Relaxed surfaces of W2SiCo3 (P63/mmc)

Miller indices refer to the conventional cell with roughly a = 4.7 Å, c = 7.5 Å. A slab's termination, or an adsorbate's site, needn't be the most stable one. Unless it was free, the lattice is the bulk crystal's, which may come from another functional.

A (0001) slab with Co2Si beyond the crystal's formula (11 Co, 4 Si and 6 W atoms, net moment 3 μB), relaxed in r2SCAN:
21
Lattice="4.7137 0 0 -2.3568 4.0821 0 0 0 26.7443" pbc="T T F"
Co 2.357 1.361 7.698
Si 0 0 7.768
W 0 2.721 8.483
Co 1.199 0.692 9.695
Co 3.515 0.692 9.695
Co 2.357 2.698 9.695
W 0 2.721 11.047
Si 0 0 11.554
W 2.357 1.361 12.011
Co 0 1.395 13.372
Co -1.148 3.384 13.372
Co 1.148 3.384 13.372
W 2.357 1.361 14.733
Si 0 0 15.19
W 0 2.721 15.698
Co 1.199 0.692 17.05
Co 3.515 0.692 17.05
Co 2.357 2.698 17.05
W 0 2.721 18.261
Si 0 0 18.976
Co 2.357 1.361 19.046

A (0001) slab with CoSi2 beyond the crystal's formula (10 Co, 5 Si and 6 W atoms, net moment 5.8 μB), relaxed in r2SCAN:
21
Lattice="4.7137 0 0 -2.3568 4.0821 0 0 0 25.7988" pbc="T T F"
Si 2.357 2.619 7.29
Co 1.179 0.595 7.397
Co 3.534 0.595 7.397
W 0 2.733 8.712
Si 0 0.011 9.288
W 2.357 1.356 9.707
Co 0 1.399 11.066
Co -1.145 3.378 11.07
Co 1.145 3.378 11.07
W 2.357 1.361 12.409
Si 0 0 12.899
W 0 2.721 13.39
Co 1.212 0.704 14.729
Co 3.502 0.704 14.729
Co 2.357 2.683 14.733
W 0 2.726 16.091
Si 2.357 4.071 16.51
W 2.357 1.349 17.086
Co -1.177 3.487 18.402
Co 1.177 3.487 18.402
Si 0 1.463 18.508

A (0001) slab with Co3Si2 beyond the crystal's formula (9 Co, 4 Si and 4 W atoms, net moment 12.7 μB), relaxed in r2SCAN:
17
Lattice="4.7137 0 0 -2.3568 4.0821 0 0 0 24.8533" pbc="T T F"
Si 0 2.721 7.694
Co 1.189 0.687 8.572
Co 3.525 0.687 8.572
Co 2.357 2.709 8.572
W 0 2.721 10.19
Si 0 0 10.573
W 2.357 1.361 11.074
Co 0 1.385 12.427
Co -1.157 3.39 12.427
Co 1.157 3.39 12.427
W 2.357 1.361 13.78
Si 0 0 14.281
W 0 2.721 14.663
Co 1.189 0.687 16.281
Co 3.525 0.687 16.281
Co 2.357 2.709 16.281
Si 0 2.721 17.159

A (0001) slab with Co4Si2 beyond the crystal's formula (22 Co, 8 Si and 12 W atoms, net moment 9.3 μB), relaxed in r2SCAN:
42
Lattice="4.7137 0 0 0 8.1643 0 0 0 29.4851" pbc="T T F"
Si 0 1.442 9.146
Co 1.167 3.441 9.221
Co 3.547 3.441 9.221
Co 1.177 7.563 9.274
Co 3.537 7.563 9.274
Co 2.357 5.536 9.353
W 0 5.409 10.532
W 2.357 1.339 10.568
Si 2.357 4.059 11.098
Si 0 8.159 11.146
W 2.357 6.808 11.527
W 0 2.719 11.559
Co 1.213 0.701 12.921
Co 3.5 0.701 12.921
Co 2.357 2.686 12.896
Co 1.15 4.786 12.893
Co 3.564 4.786 12.893
Co 0 6.766 12.908
W 0 2.73 14.254
W 2.357 6.799 14.257
Si 0 0 14.743
Si 2.357 4.082 14.743
W 2.357 1.365 15.228
W 0 5.435 15.232
Co 0 1.398 16.577
Co 1.15 3.379 16.592
Co 3.564 3.379 16.592
Co 2.357 5.479 16.589
Co 1.213 7.463 16.564
Co 3.5 7.463 16.564
W 0 5.446 17.926
W 2.357 1.356 17.958
Si 0 0.006 18.339
Si 2.357 4.105 18.388
W 2.357 6.825 18.917
W 0 2.755 18.953
Co 2.357 2.628 20.132
Co 1.177 0.601 20.211
Co 3.537 0.601 20.211
Co 1.167 4.724 20.264
Co 3.547 4.724 20.264
Si 0 6.723 20.339

A (0001) slab with Si6 beyond the crystal's formula (18 Co, 12 Si and 12 W atoms, net moment 7 μB), relaxed in r2SCAN:
42
Lattice="4.7137 0 0 0 8.1643 0 0 0 25.7988" pbc="T T F"
Si 0.126 1.398 7.296
Si 3.594 3.45 7.273
Si 3.425 7.463 7.339
Co 1.208 3.374 7.362
Co 2.3 5.473 7.425
Co 1.036 7.495 7.403
W 2.424 1.364 8.697
W 0.011 5.454 8.696
Si 2.313 4.087 9.279
Si 0.038 8.144 9.324
W 4.691 2.701 9.709
W 2.367 6.811 9.715
Co 1.23 0.702 11.072
Co 3.51 0.699 11.079
Co 2.362 2.678 11.059
Co 1.129 4.779 11.066
Co 3.556 4.785 11.059
Co 4.703 6.756 11.088
W 0.005 2.728 12.391
W 2.349 6.796 12.408
Si 0 0 12.899
Si 2.357 4.082 12.899
W 2.365 1.368 13.391
W 4.709 5.436 13.408
Co 0.011 1.409 14.711
Co 1.158 3.379 14.74
Co 3.585 3.385 14.732
Co 2.352 5.486 14.74
Co 1.203 7.465 14.72
Co 3.483 7.462 14.727
W 2.347 1.353 16.084
W 0.023 5.463 16.09
Si 4.676 0.021 16.474
Si 2.4 4.077 16.52
W 4.702 2.71 17.103
W 2.29 6.8 17.102
Co 3.678 0.669 18.396
Co 2.414 2.691 18.374
Co 3.506 4.791 18.437
Si 1.289 0.702 18.459
Si 1.12 4.715 18.526
Si 4.587 6.767 18.503

A (0001) slab with Co3 beyond the crystal's formula (12 Co, 3 Si and 6 W atoms, net moment 10.8 μB), relaxed in r2SCAN:
21
Lattice="4.7137 0 0 -2.3568 4.0821 0 0 0 25.7988" pbc="T T F"
Co 1.193 0.689 7.362
Co 3.521 0.689 7.362
Co 2.357 2.705 7.362
W 0 2.721 8.727
Si 0 0 9.271
W 2.357 1.361 9.704
Co 0 1.397 11.062
Co -1.147 3.384 11.062
Co 1.147 3.384 11.062
W 2.357 1.361 12.411
Si 0 0 12.899
W 0 2.721 13.387
Co 1.21 0.698 14.737
Co 3.504 0.698 14.737
Co 2.357 2.685 14.737
W 0 2.721 16.094
Si 0 0 16.528
W 2.357 1.361 17.072
Co 0 1.377 18.437
Co -1.164 3.393 18.437
Co 1.164 3.393 18.437

A (0001) slab with Co2Si5W2 beyond the crystal's formula (8 Co, 7 Si and 6 W atoms), relaxed in r2SCAN:
21
Lattice="4.7137 0 0 -2.3568 4.0821 0 0 0 25.7988" pbc="T T F"
Si 3.41 0.632 7.288
Si 2.252 2.638 7.288
Co 1.034 0.597 7.408
W -0.008 2.717 8.7
Si 0.025 0.014 9.311
W 2.387 1.378 9.717
Co -0.002 1.406 11.075
Co -1.14 3.378 11.075
Co 1.141 3.38 11.064
W 2.363 1.364 12.391
Si 0 0 12.899
W -0.006 2.718 13.408
Co 1.216 0.702 14.735
Co 3.497 0.704 14.724
Co 2.358 2.677 14.724
W -0.03 2.704 16.082
Si 2.332 4.068 16.488
W 2.365 1.365 17.099
Co 1.323 3.485 18.391
Si 0.105 1.445 18.51
Si -1.054 3.451 18.51

A (0001) slab with Co2Si2W2 beyond the crystal's formula (20 Co, 8 Si and 14 W atoms, net moment 4.8 μB), relaxed in r2SCAN:
42
Lattice="4.7137 0 0 0 8.1643 0 0 0 26.7443" pbc="T T F"
W 2.357 1.404 7.666
Si 2.357 4.093 7.723
Co 0 5.36 7.687
Si 0 8.162 7.696
W 0 2.747 8.368
W 2.357 6.775 8.436
Co 0 6.783 9.649
Co 1.184 0.686 9.672
Co 3.53 0.686 9.672
Co 2.357 2.721 9.7
Co 1.164 4.776 9.713
Co 3.55 4.776 9.713
W 0 2.704 11.021
W 2.357 6.829 11.028
Si 2.357 4.101 11.571
Si 0 8.15 11.568
W 2.357 1.364 11.994
W 0 5.445 11.996
Co 0 1.404 13.372
Co 1.144 3.39 13.372
Co 3.569 3.39 13.372
Co 2.357 5.487 13.372
Co 1.213 7.47 13.372
Co 3.501 7.47 13.372
W 0 5.445 14.748
W 2.357 1.364 14.751
Si 2.357 4.101 15.173
Si 0 8.15 15.176
W 0 2.704 15.724
W 2.357 6.829 15.717
Co 2.357 2.721 17.044
Co 1.164 4.776 17.031
Co 3.55 4.776 17.031
Co 1.184 0.686 17.072
Co 3.53 0.686 17.072
Co 0 6.783 17.095
W 2.357 6.775 18.308
W 0 2.747 18.376
Si 2.357 4.093 19.021
Si 0 8.162 19.048
W 2.357 1.404 19.078
Co 0 5.36 19.057

A (0001) slab with SiW2 beyond the crystal's formula (9 Co, 4 Si and 8 W atoms), relaxed in r2SCAN:
21
Lattice="4.7137 0 0 -2.3568 4.0821 0 0 0 26.7443" pbc="T T F"
Si 0 0 7.706
W 2.357 1.361 7.681
W 0 2.721 8.294
Co 1.185 0.684 9.705
Co 3.529 0.684 9.705
Co 2.357 2.714 9.705
W 0 2.721 10.985
Si 0 0 11.595
W 2.357 1.361 12.006
Co 0 1.404 13.372
Co -1.14 3.38 13.372
Co 1.14 3.38 13.372
W 2.357 1.361 14.738
Si 0 0 15.149
W 0 2.721 15.759
Co 1.185 0.684 17.039
Co 3.529 0.684 17.039
Co 2.357 2.714 17.039
W 0 2.721 18.45
Si 0 0 19.038
W 2.357 1.361 19.063
